Relaxed structures: I41/amd TbVO4(100) on P63mc CdSe(10-10)

2 cells of TbVO4(100) on 3 of CdSe(10-10), with [010] along [0001]; the film is strained by +3.2% and −1.1% in the plane and −0.6% along its normal. The learned potential PET-MAD placed the film on the substrate, for up to three pairs of terminations. DFT then relaxed up to 6 Å on each side of the interface, with the rest of the substrate held and the rest of the film rigid, and the same atoms of each slab alone.

The interface (36 Cd, 96 O, 36 Se, 24 Tb and 24 V atoms), relaxed in r2SCAN+rVV10:
216
Lattice="0 7.0487 0 -12.9854 0 0 0 0 56" pbc="T T F"
Se -10.822 4.154 6.888
Se -6.494 4.154 6.888
Se -2.165 4.154 6.888
Cd -10.818 6.536 7.725
Cd -6.49 6.536 7.725
Cd -2.161 6.536 7.725
Cd -8.657 3.524 8.236
Cd -4.328 3.524 8.236
Cd 0 3.524 8.236
Se -8.656 0.805 8.356
Se -4.327 0.805 8.356
Se 0.001 0.805 8.356
Se -8.658 4.354 10.79
Se -4.329 4.354 10.79
Se -0.001 4.354 10.79
Cd -8.656 7.003 10.875
Cd -4.328 7.003 10.875
Cd 0.001 7.003 10.875
Se -10.821 0.87 12.068
Se -6.493 0.87 12.068
Se -2.164 0.87 12.068
Cd -10.821 3.523 12.068
Cd -6.493 3.523 12.068
Cd -2.164 3.523 12.068
Se -10.821 4.394 14.567
Se -6.493 4.394 14.567
Se -2.164 4.394 14.567
Cd -10.821 7.047 14.567
Cd -6.493 7.047 14.567
Cd -2.164 7.047 14.567
Se -8.657 0.87 15.816
Se -4.329 0.87 15.816
Se 0 0.87 15.816
Cd -8.657 3.523 15.816
Cd -4.329 3.523 15.816
Cd 0 3.523 15.816
Se -8.657 4.394 18.315
Se -4.329 4.394 18.315
Se 0 4.394 18.315
Cd -8.657 7.047 18.315
Cd -4.329 7.047 18.315
Cd 0 7.047 18.315
Se -10.821 0.87 19.565
Se -6.493 0.87 19.565
Se -2.164 0.87 19.565
Cd -10.821 3.523 19.565
Cd -6.493 3.523 19.565
Cd -2.164 3.523 19.565
Se -10.821 4.394 22.064
Se -6.493 4.394 22.064
Se -2.164 4.394 22.064
Cd -10.821 7.047 22.064
Cd -6.493 7.047 22.064
Cd -2.164 7.047 22.064
Cd -8.655 3.296 23.116
Se -12.971 0.898 23.193
Se -4.342 0.878 23.224
Cd -4.33 3.531 23.315
Cd -0.002 3.548 23.328
Se -8.655 0.724 23.518
Cd -4.336 6.88 25.616
Cd -0.012 6.858 25.552
Se -8.654 4.397 25.662
Se -12.978 4.208 25.919
Se -4.398 4.213 25.897
Cd -10.684 3.017 26.382
Cd -6.659 2.977 26.415
Se -2.147 0.425 26.787
Cd -2.216 2.985 26.756
Cd -8.673 6.872 26.872
Se -11.133 0.654 27.236
Se -6.2 0.634 27.316
O -8.482 5.646 28.919
O -9.004 1.834 28.961
O -2.627 2.271 29.015
O -1.979 5.252 28.953
O -10.754 4.155 29.876
O -0.412 0.644 30.034
O -6.804 3.261 30.01
O -4.221 6.778 30.036
Tb -11.177 1.908 30.198
Tb -4.723 1.94 30.235
V -7.966 1.979 30.244
V -1.484 1.996 30.216
O -4.321 4.193 30.189
V -9.615 5.438 30.155
V -3.113 5.435 30.153
Tb -12.919 5.477 30.241
Tb -6.372 5.507 30.239
O -0.275 3.228 30.253
O -10.747 6.718 30.344
O -6.872 0.664 30.456
O -2.593 1.886 31.532
O -9.153 2.1 31.508
O -8.518 5.289 31.477
O -2.01 5.493 31.495
O -11.753 1.88 32.407
O -5.228 1.961 32.427
O -12.378 5.408 32.414
O -5.889 5.453 32.417
O -7.481 0.619 33.698
O -0.983 0.602 33.738
V -12.862 1.903 33.718
Tb -9.621 1.909 33.717
V -6.365 1.92 33.718
Tb -3.119 1.919 33.728
O -7.469 3.219 33.737
O -0.986 3.207 33.716
O -10.149 4.131 33.737
O -3.641 4.147 33.715
V -11.251 5.432 33.716
Tb -8.011 5.439 33.707
V -4.758 5.442 33.717
Tb -1.516 5.43 33.712
O -10.131 6.728 33.699
O -3.658 6.745 33.725
O -11.763 1.914 35.028
O -5.27 1.914 35.028
O -12.342 5.435 35.027
O -5.85 5.435 35.027
O -9.102 1.916 35.943
O -2.609 1.916 35.943
O -8.51 5.433 35.942
O -2.018 5.433 35.942
O -6.895 0.602 37.253
O -0.402 0.602 37.253
Tb -11.243 1.911 37.255
V -7.997 1.914 37.255
Tb -4.751 1.911 37.255
V -1.505 1.914 37.255
O -6.889 3.222 37.258
O -0.397 3.222 37.258
O -10.719 4.127 37.257
O -4.227 4.127 37.257
Tb -12.861 5.437 37.256
V -9.615 5.436 37.254
Tb -6.368 5.437 37.256
V -3.122 5.436 37.254
O -10.721 6.745 37.253
O -4.229 6.745 37.253
O -9.096 1.911 38.569
O -2.603 1.911 38.569
O -8.517 5.438 38.57
O -2.024 5.438 38.57
O -11.757 1.909 39.484
O -5.264 1.909 39.484
O -12.348 5.44 39.485
O -5.856 5.44 39.485
O -7.473 0.603 40.8
O -0.98 0.603 40.8
V -12.861 1.911 40.797
Tb -9.615 1.913 40.799
V -6.368 1.911 40.797
Tb -3.122 1.913 40.799
O -7.475 3.22 40.795
O -0.982 3.22 40.795
O -10.141 4.127 40.796
O -3.649 4.127 40.796
V -11.244 5.439 40.797
Tb -7.997 5.436 40.798
V -4.751 5.439 40.797
Tb -1.504 5.436 40.798
O -10.136 6.747 40.8
O -3.643 6.747 40.8
O -11.763 1.914 42.112
O -5.27 1.914 42.112
O -12.342 5.435 42.111
O -5.85 5.435 42.111
O -9.102 1.916 43.028
O -2.609 1.916 43.028
O -8.51 5.433 43.027
O -2.018 5.433 43.027
O -6.889 0.612 44.32
O -0.396 0.612 44.32
Tb -11.255 1.911 44.346
V -7.997 1.913 44.328
Tb -4.763 1.911 44.346
V -1.504 1.913 44.328
O -6.888 3.214 44.329
O -0.396 3.214 44.329
O -10.72 4.134 44.326
O -4.227 4.134 44.326
Tb -12.847 5.437 44.347
V -9.614 5.436 44.327
Tb -6.354 5.437 44.347
V -3.122 5.436 44.327
O -10.725 6.736 44.321
O -4.232 6.736 44.321
O -9.127 1.908 45.625
O -2.634 1.908 45.625
O -8.484 5.438 45.626
O -1.991 5.438 45.626
O -11.764 1.907 46.544
O -5.271 1.907 46.544
O -12.337 5.437 46.545
O -5.845 5.437 46.545
Tb -9.683 1.91 47.775
Tb -3.191 1.91 47.775
Tb -7.927 5.434 47.773
Tb -1.434 5.434 47.773
V -12.868 1.91 47.905
V -6.375 1.91 47.905
V -11.234 5.435 47.906
V -4.741 5.435 47.906
O -7.535 0.613 47.969
O -1.043 0.613 47.969
O -7.539 3.205 47.965
O -1.046 3.205 47.965
O -10.071 4.139 47.965
O -3.578 4.139 47.965
O -10.072 6.732 47.972
O -3.579 6.732 47.972
O -11.72 1.912 49.092
O -5.228 1.912 49.092
O -12.382 5.433 49.093
O -5.889 5.433 49.093

The strained slab of I41/amd TbVO4(100) alone (96 O, 24 Tb and 24 V atoms), relaxed in r2SCAN+rVV10:
144
Lattice="0 7.0487 0 -12.9854 0 0 0 0 33.6" pbc="T T F"
O -9.144 1.89 6.712
O -2.651 1.89 6.711
O -8.477 5.416 6.712
O -1.984 5.416 6.712
O -0.344 0.597 7.85
O -6.837 3.186 7.848
O -0.346 3.187 7.85
O -10.783 4.12 7.849
O -4.289 4.12 7.85
O -4.291 6.71 7.849
O -6.839 0.595 7.851
V -8.002 1.891 7.905
V -1.509 1.891 7.905
V -9.619 5.415 7.905
V -3.127 5.416 7.904
O -10.783 6.711 7.85
Tb -11.191 1.891 8.03
Tb -4.698 1.891 8.03
Tb -12.923 5.416 8.03
Tb -6.431 5.415 8.03
O -9.095 1.892 9.266
O -2.602 1.89 9.266
O -8.527 5.414 9.266
O -2.034 5.417 9.266
O -11.734 1.891 10.197
O -5.241 1.892 10.197
O -12.38 5.416 10.197
O -5.888 5.416 10.197
O -7.478 0.591 11.499
O -0.985 0.591 11.5
V -12.864 1.892 11.495
Tb -9.605 1.892 11.479
V -6.371 1.892 11.495
Tb -3.112 1.892 11.479
O -7.478 3.193 11.498
O -0.985 3.193 11.497
O -10.145 4.115 11.498
O -3.652 4.115 11.498
V -11.252 5.416 11.495
Tb -8.017 5.416 11.479
V -4.759 5.416 11.495
Tb -1.524 5.416 11.479
O -10.145 6.718 11.499
O -3.652 6.718 11.499
O -11.768 1.894 12.802
O -5.276 1.894 12.802
O -12.348 5.415 12.801
O -5.855 5.415 12.801
O -9.107 1.896 13.717
O -2.615 1.896 13.717
O -8.516 5.413 13.716
O -2.023 5.413 13.716
O -6.9 0.582 15.027
O -0.408 0.582 15.027
Tb -11.249 1.891 15.029
V -8.003 1.894 15.029
Tb -4.756 1.891 15.029
V -1.51 1.894 15.029
O -6.895 3.202 15.031
O -0.402 3.202 15.031
O -10.725 4.107 15.031
O -4.232 4.107 15.031
Tb -12.867 5.417 15.03
V -9.62 5.416 15.028
Tb -6.374 5.417 15.03
V -3.127 5.416 15.028
O -10.727 6.725 15.027
O -4.234 6.725 15.027
O -9.101 1.891 16.343
O -2.609 1.891 16.343
O -8.522 5.418 16.344
O -2.029 5.418 16.344
O -11.762 1.889 17.258
O -5.269 1.889 17.258
O -12.354 5.42 17.259
O -5.861 5.42 17.259
O -7.478 0.583 18.573
O -0.986 0.583 18.573
V -12.866 1.891 18.57
Tb -9.62 1.893 18.572
V -6.374 1.891 18.57
Tb -3.127 1.893 18.572
O -7.48 3.2 18.569
O -0.988 3.2 18.569
O -10.147 4.107 18.569
O -3.654 4.107 18.569
V -11.249 5.419 18.571
Tb -8.002 5.416 18.571
V -4.756 5.419 18.571
Tb -1.51 5.416 18.571
O -10.141 6.726 18.574
O -3.648 6.726 18.574
O -11.768 1.894 19.886
O -5.276 1.894 19.886
O -12.348 5.415 19.885
O -5.855 5.415 19.885
O -9.107 1.896 20.801
O -2.615 1.896 20.801
O -8.516 5.413 20.8
O -2.023 5.413 20.8
O -6.894 0.591 22.094
O -0.402 0.591 22.094
Tb -11.261 1.891 22.119
V -8.002 1.893 22.102
Tb -4.768 1.891 22.119
V -1.509 1.893 22.102
O -6.894 3.194 22.102
O -0.401 3.194 22.102
O -10.725 4.114 22.1
O -4.233 4.114 22.1
Tb -12.852 5.417 22.121
V -9.62 5.416 22.101
Tb -6.36 5.417 22.121
V -3.127 5.416 22.101
O -10.73 6.716 22.095
O -4.237 6.716 22.095
O -9.132 1.887 23.399
O -2.639 1.887 23.399
O -8.489 5.418 23.399
O -1.997 5.418 23.399
O -11.769 1.887 24.318
O -5.277 1.887 24.318
O -12.343 5.417 24.319
O -5.85 5.417 24.319
Tb -9.689 1.89 25.549
Tb -3.196 1.89 25.549
Tb -7.932 5.413 25.547
Tb -1.44 5.413 25.547
O -7.541 0.593 25.743
O -1.048 0.593 25.743
V -12.874 1.89 25.679
V -6.381 1.89 25.679
O -7.544 3.185 25.738
O -1.051 3.185 25.738
O -10.076 4.119 25.739
O -3.584 4.119 25.739
V -11.239 5.415 25.68
V -4.746 5.415 25.68
O -10.077 6.712 25.746
O -3.584 6.712 25.746
O -11.726 1.892 26.866
O -5.233 1.892 26.866
O -12.387 5.413 26.866
O -5.894 5.413 26.866
